Relaxed structures from a DFT study of interstitial H near the interface of amorphous HfO2 on amorphous Al2O3

They can include metastable forms and reference structures, such as a clean host or a free molecule. Learned potentials proposed many of the starting structures, and made any amorphous part.

A periodic cell (Al52HHf40O158, net moment 1 μB), relaxed in HSE06:
251
Lattice="11 0 0 0 11 0 0 0 23.3476" pbc="T T T"
Al 7.719 5.752 0.021
O 0.754 4.642 0.125
O 2.413 0.218 0.295
Hf 10.953 6.657 0.299
Hf 4.71 2.312 0.422
O 9.681 3.079 0.529
O 3.903 5.506 0.488
O 6.85 7.216 0.641
Hf 8.153 1.847 0.803
Hf 4.367 10.129 1.018
Hf 7.841 8.928 1.118
O 9.625 8.001 1.235
O 4.27 7.915 1.412
O 1.175 8.072 1.373
O 8.518 10.96 1.464
O 7.462 5.007 1.635
O 1 1.98 1.654
O 4.302 1.118 1.947
Hf 5.373 5.807 1.943
O 6.145 9.874 1.918
O 5.059 3.744 1.97
O 10.194 5.628 2.079
Hf 0.059 3.808 2.164
H 10.449 10.818 2.307
O 6.992 1.76 2.567
O 3.003 10.002 2.556
Hf 2.342 0.904 2.805
O 0.073 10.377 2.903
O 1.644 4.376 3.086
Hf 2.834 8.003 3.064
Hf 10.606 8.296 3.061
O 8.313 9.064 3.188
O 3.843 6.274 3.301
Hf 8.435 5.267 3.386
Hf 7.31 10.916 3.43
O 9.546 3.469 3.529
O 6.575 6.461 3.555
Hf 5.363 2.696 3.714
O 1.169 7.189 3.756
O 3.568 1.868 4.156
O 9.391 6.99 4.159
O 7.108 3.938 4.353
O 8.951 0.555 4.464
O 1.338 1.016 4.519
O 4.55 4.293 4.614
Hf 2.617 5.166 4.633
Hf 7.465 7.944 4.771
O 6.381 9.77 4.848
O 3.318 8.615 4.853
O 10.788 9.02 5.025
O 6.497 1.523 5.121
Hf 8.448 2.488 5.074
Hf 10.804 0.015 5.305
O 1.968 3.526 5.62
Hf 5.729 5.575 5.698
O 7.77 6.016 5.738
O 5.787 7.591 5.933
O 4.202 0.271 6.11
Hf 2.639 1.62 6.133
O 10.289 2.024 6.14
O 10.074 5.045 6.086
O 1.342 6.032 6.081
Hf 10.568 7.179 6.069
Hf 4.658 9.287 6.069
O 8.587 8.553 6.263
O 3.817 5.907 6.468
O 1.419 10.966 6.757
O 8.122 3.156 6.917
O 4.403 2.829 7.014
Hf 0.653 4.128 7.021
Hf 5.676 1.238 7.211
O 0.945 8.18 7.335
O 9.915 10.604 7.328
O 7.751 0.817 7.505
Hf 8.463 5.09 7.476
O 6.304 5.01 7.555
Hf 7.94 9.832 7.569
Hf 2.555 6.937 7.707
O 5.891 10.126 7.728
O 1.593 2.388 7.839
O 9.641 6.877 7.854
O 3.7 8.688 7.852
Hf 9.476 1.761 8.048
Hf 0.644 9.942 8.31
O 10.091 3.788 8.404
O 1.516 5.305 8.425
O 3.874 0.795 8.68
Hf 4.915 4.019 8.656
O 6.019 2.332 8.96
O 4.129 5.881 9.318
O 10.99 0.775 9.355
O 8.395 9.23 9.358
Hf 4.28 9.927 9.431
O 8.395 5.459 9.526
Hf 2.213 1.642 9.63
O 3.198 3.492 9.684
O 2.119 10.334 9.723
O 2.24 7.28 9.938
Hf 9.441 7.315 9.85
O 10.998 8.669 9.896
O 8.908 2.161 9.973
O 5.78 8.45 10.028
Hf 2.203 5.2 10.308
Hf 9.581 4.036 10.512
O 5.835 10.929 10.46
O 0.79 3.775 10.568
O 5.611 3.969 10.8
Hf 5.576 1.875 10.896
Hf 4.521 7.136 10.876
O 10.517 6.034 11.01
Hf 7.25 9.59 11.057
O 3.615 8.951 11.228
Hf 10.181 0.841 11.286
O 3.691 1.483 11.263
Hf 1.501 8.88 11.327
O 8.368 7.85 11.476
O 1.265 1.438 11.591
O 8.239 0.269 11.759
O 8.238 4.423 12.04
O 3.205 5.94 12.02
O 6.131 6.482 12.019
O 10.152 2.695 12.114
Al 6.51 4.743 12.054
O 10.975 10.105 12.099
Al 0.853 3.165 12.236
Al 2.719 1.202 12.746
O 6.457 2.064 12.706
Al 10.733 6.261 12.764
O 1.102 7.437 12.819
Al 7.477 7.314 12.958
O 6.84 9.078 12.988
O 0.626 4.764 13.109
O 2.111 10.463 13.236
Al 8.109 1.315 13.323
O 2.22 2.901 13.368
O 9.053 6.325 13.559
Al 2.716 6.606 13.629
O 4.233 0.642 13.66
O 9.812 0.725 13.674
O 6.564 4.581 13.845
Al 0.322 10.663 13.867
Al 8.354 4.529 13.962
O 3.518 8.193 13.996
Al 5.619 1.53 14.202
O 8.617 2.797 14.288
Al 3.56 10.019 14.274
O 7.011 0.453 14.52
O 4.349 5.857 14.482
Al 1.498 4.082 14.68
O 6.733 7.3 14.723
Al 6.818 9.686 14.656
O 0.847 1.198 14.886
Al 10.205 2.11 14.904
Al 4.873 7.524 15.006
Al 5.367 4.6 15.117
O 1.919 5.835 15.078
O 10.799 9.636 15.212
O 5.16 9.497 15.287
O 5.217 2.79 15.391
O 10.813 3.805 15.351
O 8.211 9.164 15.612
O 8.401 5.193 15.786
O 3.056 10.817 15.793
Al 8.198 7.281 15.852
Al 2.164 1.348 16.044
O 2.377 3.198 15.995
O 9.963 7.071 16.194
O 9.633 1.213 16.314
Al 9.301 10.417 16.338
Al 10.217 5.172 16.439
Al 0.021 8.457 16.505
O 4.298 7.351 16.668
Al 2.223 6.257 16.81
O 5.829 4.88 16.862
Al 4.322 10.309 17.013
O 1.598 7.93 17.148
Al 5.486 2.398 17.166
Al 7.61 4.657 17.325
O 5.286 0.723 17.352
O 7.229 2.847 17.384
O 0.677 5.526 17.383
O 7.354 7.153 17.451
Al 8.511 1.663 17.56
O 10.328 9.716 17.632
O 7.993 10.992 17.578
O 2.423 1.561 17.757
Al 2.499 3.398 17.79
Al 5.616 7.62 17.775
O 9.539 4.354 17.921
O 3.148 5.19 17.892
O 5.508 9.333 18.031
O 2.933 10.092 18.22
O 4.363 3.175 18.38
Al 4.857 4.98 18.415
Al 2.08 8.68 18.677
Al 6.852 10.277 18.666
O 1.127 3.58 18.966
O 9.163 2.029 19.131
Al 0.106 5.093 19.063
O 7.593 5.13 19.069
O 5.321 6.575 19.124
Al 8.029 6.975 19.204
Al 2.657 0.549 19.258
Al 10.659 10.389 19.252
O 9.759 6.795 19.407
O 7.716 8.889 19.427
O 0.83 0.641 19.591
Al 8.795 3.827 19.568
O 0.623 8.966 19.645
O 3.037 7.953 19.94
O 6.703 0.471 20.053
O 1.094 6.248 20.08
Al 0.948 2.336 20.206
O 5.3 4.441 20.237
O 2.709 2.054 20.291
Al 3.913 3.28 20.449
Al 10.944 7.545 20.425
O 9.425 10.76 20.438
Al 8.268 1.273 20.519
O 3.787 10.725 20.513
O 10.214 4.239 20.563
O 7.792 3.013 20.799
Al 2.676 6.394 20.848
Al 5.801 6.084 20.877
O 7.305 7.026 20.922
Al 4.032 8.97 21.025
Al 7.281 8.757 21.126
Al 5.307 0.34 21.239
O 2.951 4.632 21.209
O 5.704 9.432 21.361
O 5.022 2.29 21.46
Al 6.382 3.498 21.617
O 4.427 6.99 21.617
O 0.477 2.467 21.931
O 10.872 8.047 22.12
Al 9.457 10.615 22.2
O 8.428 1.032 22.308
O 6.461 5.114 22.307
Al 10.361 3.933 22.38
O 8.272 9.318 22.479
O 2.056 6.613 22.598
O 3.358 9.002 22.742
O 9.384 5.548 22.785
O 5.221 0.396 23.03
Al 2.528 4.676 22.978
O 10.974 10.939 22.965
Hf 1.318 9.5 23.127
Al 3.663 7.199 23.236
Al 1.381 1.636 23.269
O 6.63 2.778 23.291
O 2.846 2.915 23.287

A periodic cell (Al52HHf40O158, charge -1), relaxed in HSE06:
251
Lattice="11 0 0 0 11 0 0 0 23.3476" pbc="T T T"
Al 3.306 7.111 0.02
O 0.755 4.495 0.175
Hf 0.04 6.529 0.336
Hf 1.211 9.421 0.317
Hf 4.685 2.257 0.422
O 2.432 0.12 0.549
O 9.678 3.055 0.517
O 3.747 5.405 0.509
O 7.274 7.314 0.512
Hf 8.16 1.844 0.813
Hf 4.528 9.925 0.977
Hf 8.114 8.975 1.06
O 1.775 7.507 1.161
O 10.126 8.297 1.227
O 4.471 7.785 1.264
O 8.615 0.018 1.483
O 7.416 5.019 1.595
O 1.005 1.905 1.696
O 6.351 9.835 1.721
O 5.017 3.726 1.935
Hf 5.236 5.784 1.933
O 4.421 1.131 2.005
O 10.135 5.572 2.003
Hf 0.036 3.723 2.16
O 1.156 9.696 2.352
O 7.031 1.769 2.611
O 3.571 9.911 2.726
Hf 2.4 0.677 2.751
O 1.586 4.436 3.052
Hf 2.706 8.076 3.135
O 8.365 9.082 3.178
Hf 8.416 5.303 3.329
O 3.722 6.318 3.281
Hf 10.52 8.691 3.28
Hf 7.303 10.892 3.374
O 9.497 3.473 3.525
O 6.524 6.447 3.496
H 10.44 10.581 3.522
Hf 5.283 2.62 3.65
O 0.969 7.377 3.853
O 3.475 1.849 4.111
O 9.352 7.047 4.13
O 7.05 3.976 4.332
O 1.312 0.806 4.438
O 4.529 4.287 4.532
O 8.749 0.56 4.634
Hf 2.628 5.046 4.577
O 6.208 9.715 4.616
Hf 7.415 7.933 4.726
O 3.159 8.481 5.027
Hf 8.348 2.524 5.058
O 6.37 1.598 5.169
O 10.659 9.094 5.292
Hf 10.688 0.109 5.38
O 1.848 3.456 5.536
Hf 5.784 5.509 5.643
O 7.784 6.023 5.683
O 5.677 7.506 5.827
Hf 10.777 7.145 5.998
Hf 4.63 9.268 6.003
O 4.123 0.229 6.078
Hf 2.575 1.574 6.055
O 10.279 2.064 6.133
O 10.173 5.108 6.095
O 1.527 6.02 6.056
O 8.279 8.704 6.269
O 3.939 5.563 6.739
O 1.373 0 6.792
O 4.273 2.789 6.878
O 8.175 3.232 6.886
Hf 0.695 4.122 7.045
Hf 5.592 1.256 7.189
Hf 8.518 5.173 7.446
O 1.045 8.149 7.367
O 9.859 10.676 7.432
O 7.675 0.915 7.55
O 6.387 5.004 7.526
Hf 2.667 6.925 7.747
Hf 7.898 9.927 7.655
O 5.85 10.149 7.666
O 1.614 2.412 7.827
O 9.653 6.998 7.774
O 3.776 8.661 7.878
Hf 9.433 1.82 8.042
Hf 0.631 9.931 8.298
O 10.112 3.828 8.402
Hf 4.747 4.147 8.375
O 1.521 5.338 8.442
O 3.884 0.812 8.679
O 5.9 2.497 8.834
O 4.117 5.939 9.327
O 0.024 0.828 9.363
O 8.403 9.248 9.412
Hf 4.311 9.952 9.426
O 8.44 5.52 9.494
Hf 2.204 1.647 9.615
O 3.221 3.515 9.668
O 2.124 10.333 9.699
Hf 9.445 7.357 9.822
O 0.009 8.69 9.899
O 8.895 2.205 9.968
O 2.245 7.299 9.967
O 5.796 8.485 10.044
Hf 2.215 5.214 10.328
O 5.897 0.006 10.386
Hf 9.594 4.073 10.504
O 0.805 3.783 10.566
Hf 5.523 2.006 10.776
O 5.582 4.033 10.861
Hf 4.544 7.16 10.899
O 10.534 6.061 10.998
Hf 7.253 9.63 11.08
O 3.682 1.479 11.243
O 3.638 8.98 11.234
Hf 10.204 0.854 11.268
Hf 1.52 8.896 11.319
O 8.396 7.878 11.491
O 1.269 1.447 11.599
O 8.28 0.276 11.756
O 8.256 4.465 12.032
O 3.226 5.957 12.032
O 6.152 6.525 12.047
O 10.155 2.709 12.101
Al 6.523 4.778 12.068
O 10.986 10.119 12.095
Al 0.856 3.172 12.234
O 6.455 2.057 12.627
Al 2.728 1.207 12.732
Al 10.751 6.28 12.75
O 1.123 7.453 12.826
Al 7.512 7.342 12.969
O 6.857 9.1 13.01
O 0.639 4.777 13.1
O 2.121 10.464 13.226
Al 8.114 1.341 13.285
O 2.226 2.908 13.364
O 9.085 6.337 13.568
Al 2.734 6.62 13.634
O 4.229 0.655 13.66
O 9.819 0.735 13.678
O 6.596 4.599 13.855
Al 0.327 10.668 13.859
Al 8.382 4.548 13.955
O 3.545 8.202 14.002
Al 5.627 1.563 14.134
O 8.626 2.811 14.271
Al 3.571 10.026 14.262
O 7.015 0.49 14.499
O 4.374 5.873 14.493
Al 1.511 4.081 14.674
O 6.762 7.302 14.741
Al 6.835 9.728 14.666
O 0.854 1.193 14.89
Al 10.206 2.105 14.899
Al 4.903 7.537 15.017
Al 5.393 4.616 15.117
O 1.944 5.831 15.072
O 10.816 9.633 15.21
O 10.822 3.8 15.338
O 5.18 9.508 15.292
O 5.229 2.807 15.358
O 8.223 9.181 15.62
O 8.425 5.193 15.797
O 3.059 10.794 15.784
Al 8.205 7.299 15.885
Al 2.185 1.332 16.032
O 2.393 3.185 15.986
O 9.975 7.073 16.212
O 9.634 1.207 16.315
Al 9.33 10.411 16.345
Al 10.233 5.17 16.432
Al 0.051 8.448 16.498
O 4.325 7.36 16.681
Al 2.251 6.238 16.808
O 5.85 4.881 16.869
Al 4.348 10.297 16.994
Al 5.502 2.398 17.127
O 1.613 7.905 17.153
O 5.286 0.731 17.318
O 7.242 2.842 17.346
Al 7.63 4.65 17.324
O 0.713 5.483 17.35
O 7.367 7.17 17.487
Al 8.502 1.646 17.556
O 10.359 9.696 17.63
O 8.016 10.968 17.607
O 2.475 1.534 17.74
Al 2.535 3.372 17.775
Al 5.625 7.625 17.811
O 9.588 4.366 17.936
O 3.185 5.168 17.882
O 5.539 9.343 18.031
O 2.958 10.048 18.198
O 4.402 3.162 18.387
Al 4.895 4.978 18.434
Al 2.108 8.64 18.69
Al 6.89 10.242 18.707
O 1.172 3.526 18.951
Al 0.156 5.027 19.031
O 9.121 2.049 19.123
O 7.621 5.121 19.059
Al 2.693 0.49 19.239
O 5.318 6.573 19.158
Al 10.702 10.363 19.239
Al 8.022 6.969 19.265
O 9.737 6.858 19.527
O 7.685 8.868 19.51
O 0.87 0.615 19.56
Al 8.819 3.834 19.581
O 0.67 8.964 19.69
O 3.056 7.901 19.941
O 1.126 6.238 19.951
O 6.713 0.417 20.098
Al 1.017 2.292 20.207
O 5.349 4.429 20.249
O 2.768 1.975 20.268
Al 3.986 3.2 20.373
O 9.472 10.806 20.391
Al 8.267 1.283 20.527
O 10.271 4.204 20.545
Al 0.014 7.524 20.488
O 3.784 10.621 20.529
O 7.828 3.037 20.844
Al 2.695 6.287 20.78
Al 5.736 6.082 20.963
O 7.264 6.987 20.965
O 2.982 4.505 21.11
Al 3.987 8.861 21.135
Al 7.271 8.716 21.22
Al 5.282 0.287 21.25
O 5.075 2.234 21.406
O 5.671 9.356 21.523
Al 6.385 3.486 21.637
O 4.324 6.94 21.697
O 0.493 2.398 21.919
Al 9.572 10.67 22.135
O 0.074 8.05 22.204
O 8.501 1.043 22.306
Al 10.386 3.87 22.362
O 6.426 5.098 22.371
O 1.933 6.311 22.411
O 8.422 9.353 22.412
O 9.455 5.511 22.733
O 3.099 8.926 22.761
Al 2.492 4.539 22.886
O 0.106 10.932 22.913
O 5.142 0.365 23.021
O 2.819 2.772 23.221
Al 1.352 1.517 23.303
O 6.608 2.72 23.291
Al 7.781 5.719 23.338

A periodic cell (Al52HHf40O158, charge -1), relaxed in HSE06:
251
Lattice="11 0 0 0 11 0 0 0 23.3476" pbc="T T T"
Al 7.793 5.69 0.029
Al 3.304 7.152 0.025
O 0.748 4.503 0.122
O 9.608 3.167 0.322
Hf 0.027 6.505 0.307
Hf 1.192 9.486 0.298
Hf 4.736 2.267 0.444
O 2.421 0.147 0.486
O 3.766 5.446 0.516
O 7.059 7.211 0.617
Hf 8.248 1.807 0.872
Hf 4.48 9.99 0.988
Hf 8.013 8.895 1.082
O 1.728 7.608 1.169
O 9.969 8.141 1.192
O 4.387 7.823 1.348
O 8.508 10.893 1.447
O 1.043 1.941 1.604
O 7.422 4.969 1.633
Hf 5.343 5.807 1.849
O 6.263 9.77 1.825
O 4.373 1.102 1.99
O 5.027 3.731 1.962
O 10.077 5.539 1.986
Hf 10.811 3.582 2.103
H 9.622 1.978 2.281
O 0.81 9.871 2.299
O 7.002 1.727 2.636
O 3.359 9.916 2.649
Hf 2.309 0.727 2.719
O 1.441 4.306 3.008
Hf 2.841 7.981 3.073
Hf 10.593 8.408 3.155
O 8.399 9.017 3.179
O 3.785 6.235 3.264
Hf 8.394 5.307 3.395
Hf 7.34 10.866 3.359
O 6.51 6.474 3.514
Hf 5.258 2.642 3.682
O 1.09 7.204 3.695
O 9.497 3.666 3.789
O 3.435 1.825 4.111
O 9.407 6.992 4.197
O 1.209 0.834 4.406
O 6.962 3.953 4.362
Hf 2.461 5.054 4.435
O 8.888 0.533 4.532
O 4.413 4.258 4.581
O 6.285 9.716 4.702
Hf 7.427 7.926 4.758
O 3.22 8.451 4.973
O 10.743 9.168 5.014
Hf 8.334 2.504 5.057
O 6.387 1.56 5.191
Hf 10.723 0.131 5.487
O 1.825 3.485 5.548
Hf 5.709 5.509 5.619
O 7.756 5.992 5.672
O 5.717 7.525 5.891
O 1.455 6.064 6.037
Hf 4.627 9.27 6.016
O 4.118 0.23 6.093
Hf 2.588 1.618 6.054
Hf 10.628 7.203 6.081
O 10.262 2.059 6.184
O 10.14 5.173 6.194
O 8.487 8.655 6.232
O 1.378 0.033 6.815
O 3.929 5.599 6.806
O 4.259 2.775 6.887
O 8.153 3.21 6.895
Hf 0.679 4.152 7.051
Hf 5.596 1.247 7.2
O 0.966 8.207 7.34
O 9.882 10.64 7.436
O 6.356 4.995 7.503
Hf 8.466 5.147 7.477
O 7.692 0.866 7.555
Hf 7.908 9.876 7.611
Hf 2.615 6.937 7.71
O 5.864 10.124 7.671
O 1.611 2.438 7.839
O 9.586 7.009 7.837
O 3.724 8.684 7.867
Hf 9.414 1.825 8.081
O 10.085 3.823 8.423
Hf 4.721 4.17 8.376
O 1.498 5.364 8.444
Hf 0.647 9.954 8.361
O 3.883 0.812 8.694
O 5.895 2.507 8.831
O 0.004 0.838 9.374
O 4.096 5.954 9.361
O 8.373 9.256 9.392
Hf 4.302 9.948 9.437
O 8.415 5.515 9.527
Hf 2.216 1.684 9.624
O 3.207 3.543 9.675
O 2.129 10.352 9.739
Hf 9.428 7.365 9.861
O 10.984 8.72 9.919
O 8.87 2.213 9.998
O 2.191 7.325 9.957
O 5.79 8.49 10.043
Hf 2.199 5.256 10.335
O 5.878 0.013 10.398
Hf 9.592 4.079 10.523
O 0.802 3.804 10.573
Hf 5.535 2.022 10.779
O 5.587 4.048 10.866
Hf 4.562 7.158 10.919
O 10.53 6.075 11.016
Hf 7.241 9.651 11.08
O 3.638 8.971 11.241
Hf 10.205 0.861 11.293
O 3.691 1.52 11.252
Hf 1.522 8.899 11.345
O 8.387 7.906 11.505
O 1.276 1.463 11.599
O 8.278 0.281 11.766
O 3.214 5.983 12.037
O 10.163 2.72 12.113
O 8.263 4.471 12.053
Al 6.531 4.78 12.081
O 6.164 6.529 12.055
O 10.989 10.129 12.11
Al 0.864 3.188 12.239
O 6.462 2.069 12.633
Al 2.734 1.222 12.735
Al 10.75 6.291 12.771
O 1.117 7.465 12.846
Al 7.509 7.36 12.984
O 6.838 9.115 13.009
O 0.644 4.791 13.107
O 2.128 10.472 13.223
Al 8.115 1.351 13.297
O 2.231 2.921 13.369
O 9.081 6.357 13.574
Al 2.736 6.63 13.648
O 4.234 0.664 13.659
O 9.825 0.746 13.679
O 6.595 4.606 13.864
Al 0.336 10.678 13.872
Al 8.381 4.556 13.97
O 3.546 8.211 14.008
Al 5.629 1.572 14.14
O 8.629 2.818 14.282
Al 3.576 10.036 14.265
O 7.016 0.498 14.504
O 4.377 5.883 14.493
Al 1.519 4.088 14.683
O 6.762 7.316 14.743
Al 6.836 9.737 14.669
O 0.862 1.202 14.892
Al 10.212 2.115 14.906
Al 4.905 7.546 15.024
Al 5.391 4.623 15.126
O 1.949 5.837 15.081
O 10.824 9.639 15.216
O 10.829 3.809 15.339
O 5.182 9.516 15.294
O 5.233 2.813 15.363
O 8.229 9.188 15.613
O 8.43 5.204 15.79
O 3.064 10.803 15.785
Al 8.211 7.306 15.885
Al 2.193 1.341 16.037
O 2.401 3.192 15.99
O 9.982 7.081 16.209
O 9.643 1.21 16.317
Al 10.24 5.178 16.432
Al 9.335 10.413 16.35
Al 0.059 8.453 16.506
O 4.33 7.364 16.686
Al 2.261 6.246 16.818
O 5.859 4.886 16.871
Al 4.358 10.302 16.992
Al 5.514 2.402 17.133
O 1.624 7.914 17.155
O 5.296 0.734 17.314
Al 7.64 4.654 17.319
O 7.256 2.844 17.352
O 0.715 5.502 17.355
O 7.372 7.167 17.482
Al 8.516 1.647 17.565
O 10.364 9.7 17.634
O 8.022 10.97 17.602
O 2.491 1.54 17.742
Al 2.56 3.378 17.782
Al 5.632 7.626 17.818
O 9.583 4.361 17.917
O 3.197 5.173 17.884
O 5.549 9.347 18.024
O 2.977 10.052 18.198
O 4.42 3.169 18.387
Al 4.909 4.978 18.446
Al 2.122 8.647 18.693
Al 6.897 10.247 18.705
O 1.18 3.539 18.94
Al 0.164 5.045 19.031
O 9.148 2.036 19.13
O 7.627 5.12 19.053
Al 2.719 0.493 19.238
O 5.325 6.575 19.165
Al 10.711 10.364 19.247
Al 8.027 6.961 19.264
O 9.747 6.875 19.515
O 7.68 8.857 19.495
O 0.89 0.611 19.551
Al 8.818 3.826 19.565
O 0.684 8.968 19.686
O 3.069 7.911 19.947
O 1.131 6.248 19.969
O 6.727 0.421 20.094
Al 1.045 2.287 20.173
O 2.796 1.988 20.256
O 5.366 4.43 20.26
Al 4.007 3.216 20.409
O 9.463 10.765 20.393
Al 8.291 1.272 20.547
O 10.264 4.247 20.507
Al 0.016 7.54 20.492
O 3.8 10.637 20.533
O 7.847 3.028 20.839
Al 2.704 6.305 20.793
Al 5.741 6.072 20.981
O 7.264 6.977 20.966
O 2.995 4.531 21.119
Al 3.999 8.876 21.139
Al 7.262 8.705 21.195
Al 5.307 0.292 21.257
O 5.101 2.239 21.432
O 5.681 9.366 21.507
Al 6.431 3.462 21.685
O 4.341 6.958 21.712
O 0.53 2.424 21.867
Al 9.532 10.606 22.143
O 0.087 8.084 22.203
O 8.504 1.003 22.317
Al 10.414 3.91 22.281
O 6.435 5.084 22.397
O 1.95 6.347 22.431
O 8.383 9.277 22.437
O 9.444 5.612 22.688
O 3.131 8.953 22.769
Al 2.507 4.561 22.901
O 0.075 10.934 22.863
O 5.179 0.365 23.031
Al 1.411 1.576 23.237
O 2.88 2.801 23.193
O 6.656 2.713 23.337
